Relaxed structures: Pm-3m TiTc(110) on F-43m ZnS(110)

3 cells of TiTc(110) on 2 of ZnS(110), with [1-11] along [001]; the film is strained by +0.4% and +0.4% in the plane and −0.3% along its normal. The learned potential PET-MAD placed the film on the substrate, for up to three pairs of terminations. DFT then relaxed up to 6 Å on each side of the interface, with the rest of the substrate held and the rest of the film rigid, and the same atoms of each slab alone.

The interface (20 S, 18 Tc, 18 Ti and 20 Zn atoms), relaxed in r2SCAN+rVV10:
76
Lattice="0 5.3705 0 -7.595 0 0 0 0 43.2" pbc="T T F"
S -3.799 4.121 6.569
S -0.002 4.121 6.569
Zn -5.699 3.067 7.134
Zn -1.902 3.067 7.134
Zn -7.593 5.366 8.509
Zn -3.796 5.366 8.509
S -5.695 1.343 8.611
S -1.898 1.343 8.611
Zn -5.695 2.696 10.517
Zn -1.898 2.696 10.517
S -7.594 4.047 10.468
S -3.796 4.047 10.468
Zn -3.798 0 12.388
Zn 0 0 12.388
S -5.696 1.343 12.388
S -1.899 1.343 12.388
Zn -5.696 2.685 14.286
Zn -1.899 2.685 14.286
S -3.798 4.028 14.286
S 0 4.028 14.286
Zn -3.798 0 16.185
Zn 0 0 16.185
S -5.696 1.343 16.185
S -1.899 1.343 16.185
Zn -5.696 2.685 18.084
Zn -1.899 2.685 18.084
S -3.798 4.028 18.084
S 0 4.028 18.084
Zn -0.048 0.035 19.962
S -5.691 1.296 19.957
S -1.932 1.368 20.01
Zn -3.778 5.354 19.982
S -0.022 3.902 21.719
Zn -5.611 2.706 21.754
S -3.784 4.124 21.937
Zn -1.961 2.614 22.007
Zn -7.494 4.476 23.887
Zn -4.879 4.951 23.853
S -1.919 1.4 24.022
S -5.428 1.962 23.996
Tc -3.653 1.674 25.649
Tc -6.102 3.427 25.769
Tc -1.189 5.365 25.823
Ti -6.257 0.72 25.912
Ti -1.067 2.712 25.904
Ti -3.587 4.368 26.074
Tc -7.455 1.686 28.001
Ti -4.932 2.566 28.049
Tc -2.372 3.481 28.022
Tc -4.911 5.275 27.987
Ti -2.366 0.824 28.07
Ti -7.439 4.373 28.073
Ti -6.178 0.797 30.2
Tc -3.652 1.692 30.192
Ti -1.11 2.581 30.21
Tc -6.173 3.486 30.188
Ti -3.648 4.377 30.202
Tc -1.113 5.268 30.198
Ti -2.379 0.799 32.353
Tc -7.44 1.694 32.357
Ti -4.91 2.59 32.353
Tc -2.376 3.484 32.357
Ti -7.442 4.38 32.353
Tc -4.908 5.274 32.357
Ti -6.171 0.799 34.507
Tc -3.638 1.694 34.523
Ti -1.107 2.59 34.507
Tc -6.169 3.485 34.523
Ti -3.639 4.38 34.507
Tc -1.106 5.275 34.523
Ti -2.369 0.797 36.581
Tc -7.431 1.695 36.646
Ti -4.901 2.587 36.581
Tc -2.367 3.486 36.646
Ti -7.433 4.377 36.581
Tc -4.899 5.276 36.646

The strained slab of Pm-3m TiTc(110) alone (18 Tc and 18 Ti atoms), relaxed in r2SCAN+rVV10:
36
Lattice="0 5.3705 0 -7.595 0 0 0 0 24" pbc="T T F"
Tc -3.655 1.671 6.589
Tc -6.186 3.461 6.59
Tc -1.124 5.252 6.59
Ti -6.188 0.774 6.673
Ti -1.124 2.568 6.673
Ti -3.656 4.355 6.673
Tc -7.455 1.671 8.733
Tc -2.391 3.461 8.733
Tc -4.923 5.251 8.733
Ti -2.391 0.776 8.757
Ti -4.923 2.566 8.758
Ti -7.454 4.356 8.758
Ti -6.19 0.776 10.939
Tc -3.659 1.671 10.906
Ti -1.127 2.566 10.939
Tc -6.19 3.461 10.907
Ti -3.658 4.356 10.939
Tc -1.127 5.251 10.907
Ti -2.395 0.776 13.081
Tc -7.456 1.671 13.085
Ti -4.927 2.566 13.081
Tc -2.393 3.461 13.085
Ti -7.458 4.356 13.081
Tc -4.924 5.251 13.085
Ti -6.187 0.776 15.236
Ti -1.124 2.566 15.236
Ti -3.655 4.356 15.236
Tc -3.654 1.671 15.252
Tc -6.186 3.461 15.252
Tc -1.122 5.252 15.252
Ti -2.385 0.774 17.31
Ti -4.917 2.564 17.31
Ti -7.449 4.354 17.31
Tc -7.447 1.672 17.374
Tc -2.384 3.462 17.374
Tc -4.915 5.252 17.374
